Relaxed surfaces of BaCa2Au4 (P-1)

Miller indices refer to the conventional cell with roughly a = 8.6 Å, b = 8.6 Å, c = 8.6 Å, alpha = 114.4°, beta = 114.4°, gamma = 114.4°. A slab's termination, or an adsorbate's site, needn't be the most stable one. Unless it was free, the lattice is the bulk crystal's, which may come from another functional.

A (1-10) slab (32 Au, 8 Ba and 16 Ca atoms), relaxed in RPBE:
56
Lattice="6.4431 0 0 -2.2698 17.4495 0 0 0 29.7681" pbc="T T F"
Au -2.01 17.415 7.835
Ba 4.661 2.405 8.443
Au 0.765 16.83 8.353
Ba 0.35 11.886 8.877
Au 1.565 3.492 9.174
Au 3.634 12.228 9.608
Ca 3.022 15.453 9.705
Ca 0.935 6.419 9.751
Au 4.148 6.18 10.294
Ca 1.429 0.691 10.533
Au -0.314 14.94 10.455
Ca 3.755 9.296 10.664
Au 0.428 9.129 10.854
Au -0.484 4.044 11.198
Au 4.491 0.66 11.289
Au 1.641 13.104 11.578
Ca 2.673 4.023 12.095
Au 2.325 7.291 12.442
Ca 4.634 13.018 12.46
Au 4.32 16.216 12.472
Ca -0.772 6.681 13.121
Ca 1.233 15.634 13.207
Au 2.485 1.063 13.597
Au 4.447 9.592 13.685
Ba 1.241 10.574 13.805
Ba 5.765 2.064 13.94
Au 1.078 4.742 14.8
Au 3.981 4.7 14.8
Au 2.799 13.337 14.968
Au -0.104 13.378 14.968
Ba -1.889 16.014 15.828
Ba 2.636 7.505 15.963
Au -0.571 8.486 16.083
Au 1.392 17.016 16.171
Ca 2.643 2.444 16.561
Ca 4.648 11.397 16.647
Au 5.999 1.862 17.296
Ca 5.685 5.061 17.308
Au 1.551 10.788 17.326
Ca 1.204 14.055 17.673
Au 2.236 4.975 18.19
Au -0.614 17.419 18.479
Au 4.361 14.035 18.57
Au 3.448 8.95 18.914
Ca 0.121 8.782 19.104
Ca 2.448 17.388 19.235
Au 4.191 3.139 19.313
Au -0.272 11.899 19.474
Ca 2.942 11.66 20.017
Ca 0.854 2.626 20.063
Au 0.243 5.851 20.16
Au 2.312 14.587 20.594
Ba 3.526 6.192 20.891
Ba -0.784 15.674 21.325
Au 3.111 1.248 21.415
Au 5.887 0.663 21.933

A (1-10) slab with H added as an adsorbate (32 Au, 8 Ba, 16 Ca and 1 H atoms), relaxed in RPBE with the first 44 atoms held:
57
Lattice="6.4431 0 0 -2.2698 17.4495 0 0 0 29.7681" pbc="T T F"
Au -2.01 17.415 6.585
Au 0.765 16.83 7.103
Ba 4.661 2.405 7.193
Ba 0.35 11.886 7.627
Au 1.565 3.492 7.924
Au 3.634 12.228 8.358
Ca 0.935 6.419 8.501
Ca 3.022 15.453 8.455
Au 4.148 6.18 9.044
Au -0.314 14.94 9.205
Ca 1.429 0.691 9.283
Ca 3.755 9.296 9.414
Au 0.428 9.129 9.604
Au -0.484 4.044 9.948
Au 4.491 0.66 10.039
Au 1.641 13.104 10.328
Ca 2.673 4.023 10.845
Au 2.325 7.291 11.192
Ca 4.634 13.018 11.21
Au 4.32 16.216 11.222
Ca -0.772 6.681 11.871
Ca 1.233 15.634 11.957
Au 2.485 1.063 12.347
Au 4.447 9.592 12.435
Ba 1.241 10.574 12.555
Ba 5.765 2.064 12.69
Au 1.078 4.742 13.55
Au 3.981 4.7 13.55
Au 2.799 13.337 13.718
Au -0.104 13.378 13.718
Ba -1.889 16.014 14.578
Ba 2.636 7.505 14.713
Au -0.571 8.486 14.833
Au 1.392 17.016 14.921
Ca 2.643 2.444 15.311
Ca 4.648 11.397 15.397
Au 5.999 1.862 16.046
Ca 5.685 5.061 16.058
Au 1.551 10.788 16.076
Ca 1.204 14.055 16.423
Au 2.236 4.975 16.94
Au -0.614 17.419 17.229
Au 4.361 14.035 17.32
Au 3.448 8.95 17.664
Ca 0.122 8.775 17.856
Ca 2.377 17.44 17.998
Au 4.233 3.147 18.101
Au -0.278 11.899 18.227
Ca 1.004 2.633 18.762
Ca 2.935 11.665 18.766
Au 0.241 5.833 18.917
Au 2.243 14.602 19.318
Ba 3.526 6.218 19.642
Ba -0.889 15.643 20.046
Au 3.104 1.067 20.508
Au 5.824 0.926 20.659
H 1.257 1.004 20.734

A (1-10) slab with H added as an adsorbate (32 Au, 8 Ba, 16 Ca and 1 H atoms), relaxed in RPBE with the first 44 atoms held:
57
Lattice="6.4431 0 0 -2.2698 17.4495 0 0 0 29.7681" pbc="T T F"
Au -2.01 17.415 6.585
Au 0.765 16.83 7.103
Ba 4.661 2.405 7.193
Ba 0.35 11.886 7.627
Au 1.565 3.492 7.924
Au 3.634 12.228 8.358
Ca 0.935 6.419 8.501
Ca 3.022 15.453 8.455
Au 4.148 6.18 9.044
Au -0.314 14.94 9.205
Ca 1.429 0.691 9.283
Ca 3.755 9.296 9.414
Au 0.428 9.129 9.604
Au -0.484 4.044 9.948
Au 4.491 0.66 10.039
Au 1.641 13.104 10.328
Ca 2.673 4.023 10.845
Au 2.325 7.291 11.192
Ca 4.634 13.018 11.21
Au 4.32 16.216 11.222
Ca -0.772 6.681 11.871
Ca 1.233 15.634 11.957
Au 2.485 1.063 12.347
Au 4.447 9.592 12.435
Ba 1.241 10.574 12.555
Ba 5.765 2.064 12.69
Au 1.078 4.742 13.55
Au 3.981 4.7 13.55
Au 2.799 13.337 13.718
Au -0.104 13.378 13.718
Ba -1.889 16.014 14.578
Ba 2.636 7.505 14.713
Au -0.571 8.486 14.833
Au 1.392 17.016 14.921
Ca 2.643 2.444 15.311
Ca 4.648 11.397 15.397
Au 5.999 1.862 16.046
Ca 5.685 5.061 16.058
Au 1.551 10.788 16.076
Ca 1.204 14.055 16.423
Au 2.236 4.975 16.94
Au -0.614 17.419 17.229
Au 4.361 14.035 17.32
Au 3.448 8.95 17.664
Ca 0.179 8.792 17.93
Ca 2.45 17.391 17.985
Au 4.219 3.187 18.094
Au -0.336 11.896 18.194
Ca 0.858 2.609 18.818
Ca 2.783 11.543 18.844
Au 0.107 5.779 18.92
Au 2.331 14.557 19.342
H 2.215 9.158 19.365
Ba 3.343 6.372 19.643
Ba -0.759 15.672 20.065
Au 3.14 1.272 20.157
Au 5.896 0.625 20.695

A (1-10) slab with H added as an adsorbate (32 Au, 8 Ba, 16 Ca and 1 H atoms), relaxed in RPBE with the first 44 atoms held:
57
Lattice="6.4431 0 0 -2.2698 17.4495 0 0 0 29.7681" pbc="T T F"
Au -2.01 17.415 6.585
Au 0.765 16.83 7.103
Ba 4.661 2.405 7.193
Ba 0.35 11.886 7.627
Au 1.565 3.492 7.924
Au 3.634 12.228 8.358
Ca 0.935 6.419 8.501
Ca 3.022 15.453 8.455
Au 4.148 6.18 9.044
Au -0.314 14.94 9.205
Ca 1.429 0.691 9.283
Ca 3.755 9.296 9.414
Au 0.428 9.129 9.604
Au -0.484 4.044 9.948
Au 4.491 0.66 10.039
Au 1.641 13.104 10.328
Ca 2.673 4.023 10.845
Au 2.325 7.291 11.192
Ca 4.634 13.018 11.21
Au 4.32 16.216 11.222
Ca -0.772 6.681 11.871
Ca 1.233 15.634 11.957
Au 2.485 1.063 12.347
Au 4.447 9.592 12.435
Ba 1.241 10.574 12.555
Ba 5.765 2.064 12.69
Au 1.078 4.742 13.55
Au 3.981 4.7 13.55
Au 2.799 13.337 13.718
Au -0.104 13.378 13.718
Ba -1.889 16.014 14.578
Ba 2.636 7.505 14.713
Au -0.571 8.486 14.833
Au 1.392 17.016 14.921
Ca 2.643 2.444 15.311
Ca 4.648 11.397 15.397
Au 5.999 1.862 16.046
Ca 5.685 5.061 16.058
Au 1.551 10.788 16.076
Ca 1.204 14.055 16.423
Au 2.236 4.975 16.94
Au -0.614 17.419 17.229
Au 4.361 14.035 17.32
Au 3.448 8.95 17.664
Ca 0.121 8.768 17.845
Ca 2.444 17.344 17.894
Au 4.142 3.056 18.08
Au -0.304 11.867 18.198
Ca 2.913 11.681 18.747
Ca 0.716 2.673 18.805
Au 0.247 5.844 18.908
Au 2.35 14.577 19.351
Ba 3.531 6.082 19.643
Au 3.104 1.569 20.141
Ba -0.668 15.832 20.147
Au 2.791 17.023 20.845
H 2.02 0.996 21.284
